Relaxed structures from a DFT study of interstitial N next to interstitial N in HfO2 (P21/c)

They can include metastable forms and reference structures, such as a clean host or a free molecule. Learned potentials proposed many of the starting structures, and made any amorphous part.

A periodic cell (Hf48N2O96, charge +4), relaxed in HSE06:
146
Lattice="-4.2463 10.3485 -5.2284 4.2463 10.3485 5.2284 11.134 -5.1742 -5.2284" pbc="T T T"
Hf 7.776 7.56 -8.941
O 6.213 6.445 -7.965
O 6.704 9.105 -7.758
O 6.718 3.924 -7.73
O 8.474 1.669 -7.074
O 3.411 6.917 -7.049
O 8.514 6.894 -7.037
Hf -0.036 7.959 -6.768
Hf 5.134 7.982 -6.782
Hf 5.148 2.815 -6.732
Hf 2.202 10.482 -6.36
Hf 7.407 10.584 -6.39
Hf 7.314 0.192 -6.301
Hf 2.25 5.444 -6.308
Hf 7.332 5.385 -6.325
O 9.091 9.517 -6.054
O 9.043 -0.885 -6.016
O 3.935 4.329 -6.007
O 9.05 4.297 -6.003
O -1.176 9.488 -6.021
O 3.991 9.5 -5.958
O 5.816 11.666 -5.38
O 10.896 11.688 -5.358
O 10.92 -3.829 -5.345
O 5.759 1.322 -5.321
O 10.897 1.342 -5.344
O 0.607 6.483 -5.334
O 5.771 6.519 -5.339
O 10.775 6.518 -5.301
O 0.766 11.681 -5.297
O 6.366 9.005 -5.156
O 6.245 3.836 -5.099
O 1.109 8.995 -5.098
O 8.092 11.226 -4.455
O 8.079 0.89 -4.417
O 8.05 6.006 -4.403
O 2.975 6.155 -4.412
O -2.141 11.244 -4.427
Hf 4.676 4.967 -4.154
Hf 5.014 10.187 -4.215
O 2.991 11.036 -4.173
Hf 9.828 15.331 -4.157
Hf 9.795 -0.204 -4.148
Hf 9.735 4.94 -4.067
Hf -0.493 10.105 -4.129
Hf 9.81 10.138 -4.133
Hf 6.876 2.356 -3.681
Hf 12.025 2.386 -3.705
Hf 1.612 7.472 -3.711
Hf 6.949 7.525 -3.712
Hf 12.008 7.541 -3.676
Hf 11.994 12.708 -3.726
Hf 7.013 12.778 -3.722
Hf 1.686 12.864 -3.719
O 3.281 8.922 -3.471
O 8.606 -1.683 -3.397
O 8.583 3.438 -3.367
O 3.501 3.474 -3.411
O -1.677 8.607 -3.441
O 8.628 8.629 -3.42
O 3.49 13.72 -3.404
O -1.62 13.816 -3.415
O 8.668 13.854 -3.384
N 2.626 10.112 -3.193
O 5.494 11.68 -2.79
O 5.32 1.241 -2.711
O 10.466 1.267 -2.737
O 0.171 6.371 -2.723
O 10.437 6.419 -2.7
O 5.292 6.473 -2.726
O 0.242 11.626 -2.668
O 10.424 11.599 -2.727
O 5.331 16.8 -2.718
O 5.765 9.072 -2.561
O 5.8 -1.256 -2.499
O 0.676 3.897 -2.511
O 5.803 3.935 -2.491
O 10.922 3.908 -2.492
O 10.929 9.078 -2.493
O 0.716 14.225 -2.503
O 5.836 14.327 -2.506
O 0.514 9.018 -2.439
N 3.382 10.585 -2.037
O 12.805 1.737 -1.862
O 2.535 1.715 -1.817
O 7.628 6.881 -1.814
O 12.782 6.857 -1.832
O 2.518 6.978 -1.825
O 2.727 11.775 -1.759
O 7.685 12.091 -1.788
O 2.507 17.224 -1.818
O 7.617 1.689 -1.707
Hf -0.905 2.808 -1.517
Hf 4.238 2.8 -1.536
Hf 9.363 2.789 -1.524
Hf 4.322 7.834 -1.51
Hf -1.005 7.92 -1.507
Hf 9.365 7.963 -1.516
Hf -0.942 13.173 -1.517
Hf 4.396 13.226 -1.519
Hf 1.349 0.218 -1.08
Hf 1.321 5.377 -1.091
Hf 6.507 5.364 -1.08
Hf 11.593 5.378 -1.081
O 3.017 9.662 -1.057
Hf 6.5 10.592 -1.1
Hf 1.332 15.73 -1.075
Hf 0.994 10.51 -1.014
O 3.063 4.33 -0.822
O 8.181 4.284 -0.775
O 13.309 4.285 -0.812
O 8.149 9.453 -0.802
O 3.033 14.543 -0.817
O 4.908 6.492 -0.117
O 10.002 6.484 -0.097
O 4.898 11.702 -0.132
O 10.491 3.833 0.115
O 0.253 3.865 0.096
O 5.346 3.857 0.116
O 5.242 9.016 0.068
O 10.468 9.004 0.116
O 0.237 14.178 0.11
O 5.401 14.215 0.105
O 0.248 19.376 0.092
O 0.191 9.031 0.151
O 2.017 11.198 0.729
O 7.191 6.019 0.821
O 2.073 6.065 0.774
O 12.345 6.06 0.787
O 7.184 11.21 0.791
O 2.073 16.369 0.778
Hf 3.747 4.985 1.08
Hf 8.933 4.972 1.09
Hf 8.905 10.131 1.08
Hf 3.806 10.216 1.131
Hf 3.758 15.253 1.079
Hf 6.017 7.549 1.535
Hf 11.159 7.541 1.516
Hf 6.044 12.738 1.539
O 2.637 8.66 1.706
O 7.719 8.634 1.816
O 2.597 13.781 1.82
O 4.451 6.413 2.491
O 4.454 11.604 2.498
O 4.934 9.108 2.71
Hf 3.378 7.993 3.68

A periodic cell (Hf48N2O96, charge +2), relaxed in HSE06:
146
Lattice="-4.2463 10.3485 -5.2284 4.2463 10.3485 5.2284 11.134 -5.1742 -5.2284" pbc="T T T"
Hf 7.767 7.56 -8.936
O 6.209 6.442 -7.96
O 6.711 3.922 -7.741
O 6.692 9.102 -7.749
O 8.521 1.701 -7.056
O 3.382 6.926 -7.012
O 8.515 6.915 -7.048
Hf 5.137 2.788 -6.765
Hf -0.02 7.965 -6.756
Hf 5.114 7.991 -6.754
Hf 7.331 0.213 -6.301
Hf 2.247 5.413 -6.313
Hf 7.341 5.394 -6.339
Hf 2.203 10.565 -6.348
Hf 7.327 10.567 -6.329
O 3.95 4.3 -6.058
O 3.957 9.545 -6.096
O 9.047 -0.871 -6.007
O 9.088 4.335 -6.034
O -1.194 9.461 -6.001
O 9.053 9.516 -6.031
O 5.765 6.503 -5.367
O 10.914 11.682 -5.35
O 10.909 -3.829 -5.328
O 5.752 1.309 -5.337
O 10.912 1.36 -5.337
O 0.649 6.501 -5.345
O 10.714 6.595 -5.264
O 0.607 11.682 -5.335
O 5.779 11.67 -5.347
O 6.269 9.03 -5.15
O 6.26 3.821 -5.14
O 1.133 9.026 -5.098
O 2.957 11.312 -4.528
O 8.088 0.887 -4.437
O 2.918 5.938 -4.398
O 8.039 6.027 -4.426
O -2.152 11.234 -4.409
O 8.099 11.232 -4.443
Hf 4.688 4.913 -4.191
Hf 4.657 10.148 -4.191
Hf 9.793 -0.213 -4.14
Hf -0.45 10.125 -4.134
Hf 9.805 10.151 -4.136
Hf 9.804 15.316 -4.13
Hf 9.704 4.959 -4.05
Hf 6.929 7.578 -3.755
Hf 1.728 12.77 -3.795
Hf 6.877 2.35 -3.704
Hf 12.022 2.38 -3.668
Hf 1.822 7.531 -3.747
O 3.665 8.388 -3.706
Hf 6.949 12.718 -3.713
Hf 12.032 12.721 -3.717
Hf 12.002 7.605 -3.634
O 8.62 -1.717 -3.424
O 3.509 3.413 -3.445
O 8.571 3.465 -3.38
O -1.628 8.626 -3.419
O 8.644 8.623 -3.43
O -1.643 13.847 -3.426
O 8.643 13.81 -3.401
O 3.458 13.779 -3.323
O 5.41 6.35 -2.784
O 5.303 1.238 -2.728
O 10.455 1.262 -2.729
O 0.227 6.434 -2.721
O 10.445 6.425 -2.681
O 10.466 11.61 -2.733
O 0.241 11.671 -2.665
O 5.418 11.663 -2.738
O 5.326 16.777 -2.719
O 5.778 -1.268 -2.507
O 0.689 3.922 -2.507
O 5.801 3.888 -2.51
O 10.898 3.907 -2.458
O 0.662 9.134 -2.458
O 5.854 9.068 -2.534
O 10.912 9.105 -2.474
O 0.702 14.263 -2.513
O 5.822 14.29 -2.48
N 3.383 10.548 -2.309
O 2.688 11.608 -1.898
O 2.504 1.713 -1.814
O 7.629 1.705 -1.846
O 12.779 1.711 -1.827
O 2.556 6.944 -1.829
O 7.642 6.87 -1.824
O 12.777 6.881 -1.794
O 7.672 12.041 -1.798
O 2.524 17.205 -1.838
Hf 4.417 7.711 -1.674
N 3.373 9.564 -1.605
Hf -0.896 2.827 -1.504
Hf 4.217 2.797 -1.547
Hf 9.359 2.764 -1.512
Hf -0.927 7.952 -1.536
Hf 9.35 7.96 -1.51
Hf -0.948 13.228 -1.539
Hf 4.368 13.212 -1.504
Hf 1.345 0.216 -1.05
Hf 6.535 5.326 -1.101
Hf 1.334 5.414 -1.096
Hf 11.582 5.381 -1.057
Hf 6.464 10.55 -1.103
Hf 1.344 15.73 -1.085
Hf 0.922 10.603 -0.933
O 3.062 4.33 -0.827
O 13.299 4.292 -0.768
O 8.139 9.438 -0.786
O 3.014 14.524 -0.764
O 8.182 4.239 -0.744
O 2.656 9.452 -0.537
O 4.951 6.431 -0.147
O 9.997 6.489 -0.089
O 4.829 11.655 -0.127
O 5.365 3.825 0.09
O 10.49 3.835 0.146
O 0.251 3.873 0.101
O 5.187 8.991 0.083
O 10.473 9.009 0.119
O 0.238 14.214 0.115
O 5.381 14.18 0.104
O 0.245 19.372 0.113
O 0.16 9.061 0.186
O 7.213 6.03 0.801
O 12.32 6.042 0.826
O 2.105 6.106 0.775
O 7.149 11.185 0.799
O 2.009 11.34 0.752
O 2.108 16.408 0.773
Hf 3.781 4.983 1.069
Hf 8.925 4.954 1.116
Hf 8.898 10.12 1.087
Hf 3.799 15.305 1.1
Hf 3.787 10.19 1.214
Hf 6.015 7.536 1.512
Hf 11.143 7.552 1.532
Hf 6.028 12.719 1.536
O 7.7 8.638 1.823
O 2.555 8.731 1.879
O 2.587 13.861 1.872
O 4.441 6.446 2.476
O 4.434 11.625 2.527
O 4.922 9.112 2.735
Hf 3.351 7.986 3.718

A periodic cell (Hf48N2O96), relaxed in HSE06:
146
Lattice="-4.2463 10.3485 -5.2284 4.2463 10.3485 5.2284 11.134 -5.1742 -5.2284" pbc="T T T"
Hf 7.785 7.549 -8.931
O 6.211 6.441 -7.949
O 6.689 3.921 -7.72
O 6.69 9.096 -7.75
O 8.518 1.702 -7.048
O 3.394 6.895 -7.042
O 8.532 6.884 -7.048
Hf -0.009 7.987 -6.756
Hf 5.117 7.969 -6.774
Hf 5.117 2.798 -6.747
Hf 7.339 0.206 -6.318
Hf 2.219 5.39 -6.323
Hf 7.339 5.393 -6.312
Hf 2.207 10.589 -6.332
Hf 7.37 10.556 -6.347
O 3.943 9.495 -6.074
O 9.06 -0.882 -6.038
O 3.93 4.292 -6.032
O 9.04 4.294 -6.021
O -1.191 9.471 -6.017
O 9.072 9.458 -6.026
O 10.91 1.337 -5.355
O 5.803 11.658 -5.39
O 10.898 -3.844 -5.334
O 5.767 1.322 -5.338
O 0.649 6.53 -5.344
O 5.756 6.505 -5.339
O 10.868 6.498 -5.327
O 0.644 11.686 -5.331
O 10.899 11.669 -5.326
O 6.269 9.008 -5.158
O 6.239 3.841 -5.112
O 1.14 9.043 -5.101
O 3.049 11.367 -4.555
O 8.094 0.882 -4.452
O 2.93 5.986 -4.44
O 8.07 6.047 -4.434
O -2.159 11.231 -4.431
O 8.103 11.224 -4.447
Hf 4.728 10.128 -4.25
Hf 9.806 -0.21 -4.155
Hf 4.664 4.946 -4.142
Hf 9.759 4.96 -4.109
Hf -0.448 10.126 -4.129
Hf 9.806 10.121 -4.14
Hf 9.798 15.313 -4.121
Hf 6.892 2.362 -3.711
Hf 12.049 2.392 -3.696
Hf 1.79 7.521 -3.731
Hf 6.888 7.545 -3.701
Hf 12.037 7.547 -3.698
Hf 6.932 12.724 -3.715
Hf 12.022 12.721 -3.69
Hf 1.768 12.764 -3.688
O 3.586 8.47 -3.577
O 8.62 -1.709 -3.427
O 3.487 3.447 -3.412
O 8.595 3.469 -3.404
O -1.646 8.641 -3.407
O 8.624 8.623 -3.421
O -1.644 13.825 -3.409
O 3.482 13.84 -3.388
O 8.626 13.822 -3.384
O 10.481 1.267 -2.758
O 5.397 11.652 -2.795
O 5.318 1.252 -2.729
O 0.198 6.422 -2.726
O 5.337 6.399 -2.716
O 10.462 6.43 -2.724
O 0.206 11.583 -2.719
O 10.453 11.596 -2.723
O 5.323 16.793 -2.733
O 5.801 -1.251 -2.506
O 0.681 3.909 -2.499
O 5.802 3.898 -2.491
O 10.909 3.917 -2.476
O 0.662 9.057 -2.471
O 5.867 9.053 -2.544
O 10.94 9.081 -2.504
N 2.997 10.417 -2.468
O 0.651 14.309 -2.516
O 5.805 14.285 -2.497
O 7.66 1.688 -1.874
O 2.554 6.808 -1.886
O 2.518 1.698 -1.824
O 12.796 1.681 -1.827
O 7.659 6.858 -1.827
O 12.785 6.864 -1.823
N 3.89 10.284 -1.833
O 7.662 12.046 -1.816
O 2.512 17.253 -1.819
O 2.343 12.32 -1.671
Hf -0.886 2.794 -1.528
Hf 4.223 2.799 -1.524
Hf 9.357 2.791 -1.533
Hf 4.227 7.91 -1.524
Hf -0.912 7.968 -1.522
Hf 9.355 7.97 -1.534
Hf -0.883 13.152 -1.536
Hf 4.216 13.225 -1.496
Hf 1.34 0.217 -1.077
Hf 1.331 5.387 -1.096
Hf 6.472 5.371 -1.09
Hf 11.589 5.384 -1.075
Hf 6.45 10.566 -1.108
Hf 1.33 15.756 -1.087
Hf 1.238 10.533 -0.994
O 3.042 4.284 -0.784
O 8.172 4.274 -0.785
O 8.16 9.462 -0.804
O 3.087 14.745 -0.806
O 13.275 4.27 -0.72
O 2.806 9.056 -0.448
O 4.896 6.501 -0.125
O 10.017 6.501 -0.116
O 4.873 11.717 -0.11
O 0.243 3.844 0.108
O 10.485 3.835 0.124
O 5.363 3.852 0.127
O 0.172 9.037 0.149
O 5.339 9.027 0.106
O 10.483 9.016 0.107
O 0.252 14.185 0.109
O 5.356 14.208 0.119
O 0.239 19.37 0.128
O 2.098 6.093 0.777
O 7.207 6.056 0.793
O 12.328 6.06 0.81
O 2.088 11.218 0.788
O 7.19 11.221 0.78
O 2.072 16.407 0.806
Hf 3.786 4.972 1.09
Hf 8.928 4.963 1.091
Hf 3.768 10.068 1.143
Hf 8.907 10.136 1.075
Hf 3.791 15.327 1.101
Hf 6.029 7.549 1.526
Hf 11.143 7.557 1.525
Hf 6.006 12.714 1.523
O 7.728 8.649 1.818
O 2.616 13.809 1.806
O 2.529 8.736 2.013
O 4.443 6.458 2.495
O 4.445 11.594 2.514
O 4.923 9.083 2.741
Hf 3.352 7.983 3.751

A periodic cell (Hf48N2O96, charge +4), relaxed in DD-r2SCAN (22% exact exchange):
146
Lattice="-4.2408 10.328 -5.2028 4.2408 10.328 5.2028 11.0645 -5.164 -5.2028" pbc="T T T"
Hf 7.711 7.548 -8.897
O 6.154 6.43 -7.92
O 6.669 3.919 -7.697
O 6.655 9.089 -7.723
O 8.393 1.691 -7.017
O 3.359 6.922 -6.998
O 8.436 6.903 -6.981
Hf 5.104 2.806 -6.698
Hf -0.054 7.94 -6.733
Hf 5.091 7.962 -6.747
Hf 7.352 10.56 -6.36
Hf 7.257 0.189 -6.27
Hf 2.219 5.431 -6.277
Hf 7.276 5.371 -6.293
Hf 2.172 10.46 -6.329
O 8.996 -0.862 -6.004
O 3.913 4.34 -5.995
O 9.005 4.313 -5.993
O -1.172 9.49 -6.009
O 9.049 9.522 -6.046
O 3.961 9.492 -5.94
O 5.77 11.648 -5.351
O 10.845 -3.82 -5.314
O 5.708 1.322 -5.289
O 10.822 1.34 -5.312
O 0.581 6.471 -5.302
O 5.721 6.51 -5.308
O 10.704 6.505 -5.27
O 0.735 11.655 -5.265
O 10.82 11.665 -5.326
O 6.206 3.827 -5.079
O 1.097 8.977 -5.073
O 6.323 8.987 -5.135
O 8.01 0.866 -4.375
O 7.978 5.97 -4.358
O 2.938 6.131 -4.375
O -2.161 11.198 -4.385
O 8.022 11.179 -4.412
Hf 4.976 10.17 -4.193
O 2.962 11.013 -4.157
Hf 9.736 -0.2 -4.126
Hf 4.643 4.962 -4.132
Hf -0.501 10.089 -4.107
Hf 9.751 10.121 -4.112
Hf 9.77 15.303 -4.135
Hf 9.675 4.932 -4.045
Hf 6.829 2.355 -3.664
Hf 11.954 2.384 -3.686
Hf 1.588 7.461 -3.687
Hf 6.902 7.513 -3.694
Hf 11.936 7.53 -3.657
Hf 11.923 12.686 -3.706
Hf 1.671 12.836 -3.706
Hf 6.966 12.755 -3.706
O 3.257 8.9 -3.452
O 8.569 -1.7 -3.398
O 3.487 3.448 -3.411
O 8.547 3.408 -3.37
O -1.662 8.566 -3.443
O 8.591 8.589 -3.424
O 3.476 13.679 -3.404
O -1.605 13.763 -3.417
O 8.634 13.801 -3.388
N 2.602 10.091 -3.176
O 5.454 11.657 -2.774
O 5.279 1.237 -2.691
O 10.401 1.262 -2.719
O 0.153 6.357 -2.702
O 10.372 6.403 -2.682
O 5.25 6.459 -2.709
O 0.231 11.6 -2.652
O 10.358 11.573 -2.708
O 5.29 16.763 -2.7
O 5.769 -1.252 -2.492
O 0.672 3.893 -2.502
O 5.773 3.93 -2.484
O 10.867 3.902 -2.483
O 5.732 9.057 -2.55
O 10.873 9.062 -2.484
O 0.712 14.197 -2.493
O 5.809 14.299 -2.499
O 0.508 8.999 -2.428
N 3.36 10.565 -2.026
O 2.502 1.733 -1.788
O 12.721 1.757 -1.832
O 7.567 6.893 -1.785
O 12.699 6.864 -1.804
O 2.486 6.977 -1.798
O 7.624 12.09 -1.759
O 2.475 17.208 -1.791
O 7.561 1.705 -1.679
O 2.705 11.756 -1.749
Hf -0.904 2.799 -1.508
Hf 4.213 2.791 -1.526
Hf 9.313 2.781 -1.516
Hf 4.291 7.82 -1.496
Hf -1.003 7.901 -1.496
Hf 9.316 7.944 -1.508
Hf -0.94 13.143 -1.508
Hf 4.374 13.195 -1.515
Hf 1.337 0.214 -1.076
Hf 1.311 5.362 -1.083
Hf 6.467 5.353 -1.076
Hf 11.531 5.364 -1.075
Hf 6.463 10.567 -1.094
Hf 1.32 15.695 -1.07
O 3.001 9.643 -1.045
Hf 0.986 10.486 -1.008
O 3.06 4.34 -0.833
O 8.154 4.3 -0.793
O 13.257 4.299 -0.827
O 8.123 9.458 -0.817
O 3.024 14.525 -0.827
O 4.876 6.482 -0.108
O 9.946 6.475 -0.092
O 4.865 11.679 -0.128
O 5.327 3.846 0.109
O 10.445 3.825 0.11
O 0.257 3.853 0.093
O 0.192 9.008 0.149
O 5.227 9.001 0.063
O 10.423 8.984 0.112
O 0.241 14.146 0.106
O 5.382 14.185 0.1
O 0.254 19.334 0.088
O 2.001 11.164 0.738
O 2.049 6.028 0.794
O 7.143 5.988 0.834
O 12.272 6.026 0.803
O 7.134 11.166 0.808
O 2.049 16.316 0.793
Hf 3.736 4.975 1.077
Hf 8.892 4.966 1.084
Hf 8.866 10.114 1.077
Hf 3.791 10.197 1.127
Hf 3.743 15.226 1.076
Hf 5.99 7.537 1.527
Hf 11.106 7.529 1.509
Hf 6.017 12.716 1.531
O 2.642 8.623 1.68
O 7.701 8.595 1.789
O 2.603 13.734 1.796
O 4.429 6.398 2.485
O 4.434 11.581 2.493
O 4.924 9.091 2.692
Hf 3.374 7.973 3.665

A periodic cell (Hf48N2O96, charge +2), relaxed in DD-r2SCAN (22% exact exchange):
146
Lattice="-4.2408 10.328 -5.2028 4.2408 10.328 5.2028 11.0645 -5.164 -5.2028" pbc="T T T"
Hf 7.704 7.55 -8.894
O 6.152 6.429 -7.917
O 6.665 3.919 -7.71
O 6.644 9.088 -7.718
O 8.446 1.723 -7.002
O 3.331 6.937 -6.961
O 8.439 6.926 -6.995
Hf 5.095 2.783 -6.734
Hf -0.035 7.948 -6.726
Hf 5.072 7.972 -6.723
Hf 7.277 0.211 -6.273
Hf 2.218 5.401 -6.286
Hf 7.288 5.381 -6.311
Hf 2.174 10.543 -6.324
Hf 7.275 10.544 -6.302
O 3.931 4.318 -6.051
O 3.937 9.548 -6.09
O 9.003 -0.846 -5.999
O 9.049 4.355 -6.03
O -1.191 9.463 -5.993
O 9.011 9.522 -6.024
O 10.835 -3.818 -5.299
O 5.704 1.311 -5.309
O 10.839 1.358 -5.31
O 0.625 6.491 -5.317
O 5.719 6.494 -5.338
O 0.583 11.663 -5.309
O 5.733 11.651 -5.322
O 10.841 11.661 -5.319
O 10.647 6.582 -5.237
O 6.223 3.815 -5.123
O 1.12 9.009 -5.084
O 6.23 9.012 -5.133
O 2.923 11.28 -4.505
O 8.02 0.862 -4.397
O 2.88 5.913 -4.363
O 7.972 5.992 -4.386
O -2.167 11.193 -4.372
O 8.032 11.187 -4.402
Hf 4.656 4.911 -4.173
Hf 4.628 10.135 -4.178
Hf 9.737 -0.208 -4.122
Hf -0.456 10.11 -4.117
Hf 9.748 10.136 -4.117
Hf 9.748 15.291 -4.111
Hf 9.649 4.953 -4.031
Hf 1.71 12.746 -3.78
Hf 6.833 2.351 -3.691
Hf 11.953 2.38 -3.652
Hf 1.803 7.525 -3.732
Hf 6.885 7.567 -3.741
O 3.645 8.369 -3.706
Hf 6.905 12.699 -3.699
Hf 11.964 12.702 -3.7
Hf 11.933 7.594 -3.619
O 3.498 3.387 -3.451
O 8.586 -1.736 -3.43
O 8.541 3.433 -3.392
O -1.611 8.59 -3.421
O 8.608 8.585 -3.436
O -1.628 13.799 -3.428
O 8.611 13.761 -3.406
O 3.443 13.741 -3.327
O 5.37 6.338 -2.767
O 5.264 1.236 -2.714
O 10.393 1.259 -2.715
O 0.214 6.422 -2.705
O 10.383 6.411 -2.666
O 0.227 11.645 -2.652
O 5.383 11.64 -2.729
O 10.404 11.587 -2.717
O 5.288 16.743 -2.704
O 5.75 -1.262 -2.504
O 0.687 3.918 -2.502
O 5.773 3.885 -2.507
O 10.845 3.904 -2.453
O 0.667 9.117 -2.456
O 5.821 9.055 -2.53
O 10.857 9.092 -2.469
O 0.701 14.235 -2.506
O 5.795 14.264 -2.478
N 3.359 10.532 -2.303
O 2.669 11.594 -1.887
O 2.475 1.732 -1.791
O 7.572 1.728 -1.824
O 12.698 1.73 -1.8
O 2.531 6.949 -1.812
O 7.583 6.882 -1.799
O 12.697 6.888 -1.769
O 7.614 12.044 -1.77
O 2.495 17.189 -1.816
Hf 4.389 7.7 -1.662
N 3.352 9.55 -1.607
Hf -0.892 2.82 -1.498
Hf 4.196 2.79 -1.543
Hf 9.311 2.757 -1.509
Hf -0.921 7.934 -1.53
Hf 9.302 7.943 -1.505
Hf -0.944 13.2 -1.531
Hf 4.345 13.183 -1.504
Hf 6.496 5.316 -1.1
Hf 1.327 5.402 -1.095
Hf 11.522 5.368 -1.054
Hf 6.429 10.528 -1.102
Hf 1.334 15.697 -1.082
Hf 1.336 0.214 -1.049
Hf 0.917 10.579 -0.933
O 3.061 4.341 -0.843
O 8.159 4.259 -0.768
O 13.248 4.306 -0.782
O 8.114 9.445 -0.806
O 3.006 14.507 -0.776
O 2.646 9.431 -0.535
O 4.92 6.424 -0.142
O 9.943 6.481 -0.087
O 4.798 11.634 -0.128
O 5.348 3.818 0.081
O 10.446 3.827 0.137
O 0.26 3.865 0.093
O 5.17 8.976 0.072
O 10.429 8.991 0.111
O 0.244 14.183 0.109
O 5.363 14.151 0.095
O 0.253 19.332 0.105
O 0.165 9.037 0.18
O 7.167 6.001 0.81
O 12.248 6.009 0.841
O 2.088 6.078 0.783
O 7.1 11.142 0.811
O 1.996 11.305 0.759
O 2.089 16.359 0.784
Hf 3.771 4.976 1.062
Hf 8.888 4.95 1.106
Hf 8.86 10.105 1.078
Hf 3.789 15.279 1.093
Hf 3.774 10.173 1.205
Hf 5.989 7.526 1.502
Hf 11.093 7.542 1.521
Hf 6.004 12.698 1.524
O 7.684 8.601 1.791
O 2.594 13.817 1.846
O 2.56 8.7 1.858
O 4.421 6.432 2.468
O 4.416 11.602 2.517
O 4.916 9.095 2.713
Hf 3.348 7.969 3.7

A periodic cell (Hf48N2O96), relaxed in DD-r2SCAN (22% exact exchange):
146
Lattice="-4.2408 10.328 -5.2028 4.2408 10.328 5.2028 11.0645 -5.164 -5.2028" pbc="T T T"
Hf 7.72 7.539 -8.886
O 6.152 6.428 -7.904
O 6.64 3.917 -7.686
O 6.64 9.082 -7.715
O 8.44 1.721 -6.994
O 3.341 6.905 -6.989
O 8.456 6.893 -6.994
Hf 5.073 2.791 -6.712
Hf -0.028 7.969 -6.722
Hf 5.072 7.952 -6.739
Hf 7.282 0.203 -6.287
Hf 2.188 5.378 -6.292
Hf 7.282 5.381 -6.281
Hf 7.314 10.533 -6.316
Hf 2.176 10.568 -6.303
O 3.919 9.496 -6.061
O 9.012 -0.859 -6.025
O 3.908 4.307 -6.021
O 8.991 4.309 -6.01
O -1.189 9.473 -6.004
O 9.024 9.461 -6.012
O 5.756 11.64 -5.359
O 10.823 -3.833 -5.301
O 5.716 1.323 -5.307
O 10.836 1.337 -5.324
O 0.623 6.52 -5.311
O 5.705 6.496 -5.308
O 10.793 6.488 -5.294
O 10.825 11.649 -5.293
O 0.618 11.665 -5.298
O 6.199 3.834 -5.092
O 1.127 9.027 -5.078
O 6.228 8.991 -5.136
O 3.018 11.341 -4.531
O 8.027 0.861 -4.413
O 2.889 5.959 -4.403
O 8 6.016 -4.392
O -2.175 11.191 -4.39
O 8.035 11.183 -4.404
Hf 4.695 10.115 -4.231
Hf 9.747 -0.205 -4.133
Hf 4.629 4.943 -4.121
Hf 9.699 4.956 -4.086
Hf -0.457 10.109 -4.106
Hf 9.746 10.106 -4.118
Hf 9.74 15.288 -4.098
Hf 6.845 2.363 -3.694
Hf 11.979 2.394 -3.676
Hf 1.768 7.511 -3.713
Hf 6.842 7.535 -3.684
Hf 11.966 7.537 -3.68
Hf 1.747 12.741 -3.669
Hf 6.884 12.705 -3.696
Hf 11.95 12.699 -3.672
O 3.565 8.449 -3.572
O 8.581 -1.724 -3.427
O 3.472 3.423 -3.412
O 8.556 3.444 -3.405
O -1.635 8.604 -3.408
O 8.585 8.587 -3.42
O -1.632 13.78 -3.407
O 3.464 13.798 -3.382
O 8.589 13.774 -3.384
O 5.355 11.633 -2.776
O 5.276 1.25 -2.71
O 10.416 1.265 -2.74
O 0.182 6.409 -2.707
O 5.296 6.387 -2.698
O 10.396 6.418 -2.704
O 0.193 11.558 -2.698
O 10.387 11.572 -2.703
O 5.282 16.758 -2.713
O 5.77 -1.245 -2.498
O 0.676 3.904 -2.491
O 5.771 3.894 -2.484
O 10.854 3.914 -2.466
O 0.657 9.039 -2.46
O 5.833 9.043 -2.535
O 10.884 9.067 -2.495
N 2.967 10.395 -2.459
O 0.647 14.283 -2.507
O 5.776 14.26 -2.49
O 7.605 1.704 -1.854
O 2.528 6.807 -1.869
O 2.486 1.716 -1.797
O 12.714 1.698 -1.796
O 7.601 6.865 -1.799
O 12.704 6.871 -1.795
N 3.855 10.261 -1.827
O 7.604 12.045 -1.787
O 2.48 17.239 -1.791
O 2.319 12.302 -1.647
Hf -0.885 2.787 -1.519
Hf 4.199 2.792 -1.515
Hf 9.308 2.784 -1.525
Hf 4.202 7.893 -1.515
Hf -0.912 7.95 -1.512
Hf 9.306 7.952 -1.525
Hf -0.881 13.124 -1.525
Hf 4.191 13.194 -1.489
Hf 1.328 0.215 -1.07
Hf 1.32 5.375 -1.091
Hf 6.435 5.359 -1.085
Hf 11.527 5.371 -1.067
Hf 6.413 10.544 -1.103
Hf 1.319 15.722 -1.081
Hf 1.225 10.508 -0.984
O 3.037 4.294 -0.794
O 8.141 4.284 -0.796
O 8.131 9.464 -0.816
O 3.083 14.733 -0.817
O 13.221 4.283 -0.728
O 2.786 9.036 -0.444
O 4.865 6.491 -0.119
O 9.96 6.492 -0.109
O 4.838 11.69 -0.105
O 0.249 3.837 0.104
O 5.343 3.843 0.122
O 10.438 3.828 0.12
O 0.17 9.018 0.149
O 5.316 9.008 0.1
O 10.437 8.998 0.103
O 0.257 14.156 0.105
O 5.336 14.176 0.112
O 0.245 19.331 0.125
O 7.16 6.027 0.807
O 12.254 6.029 0.828
O 2.08 6.07 0.789
O 2.068 11.183 0.801
O 7.141 11.18 0.795
O 2.05 16.354 0.822
Hf 3.773 4.966 1.086
Hf 8.887 4.957 1.088
Hf 3.755 10.052 1.14
Hf 8.867 10.12 1.072
Hf 3.777 15.3 1.097
Hf 6.001 7.538 1.52
Hf 11.09 7.547 1.519
Hf 5.978 12.693 1.516
O 7.708 8.613 1.793
O 2.622 13.764 1.782
O 2.532 8.708 2
O 4.421 6.445 2.49
O 4.424 11.57 2.508
O 4.915 9.068 2.724
Hf 3.348 7.967 3.737
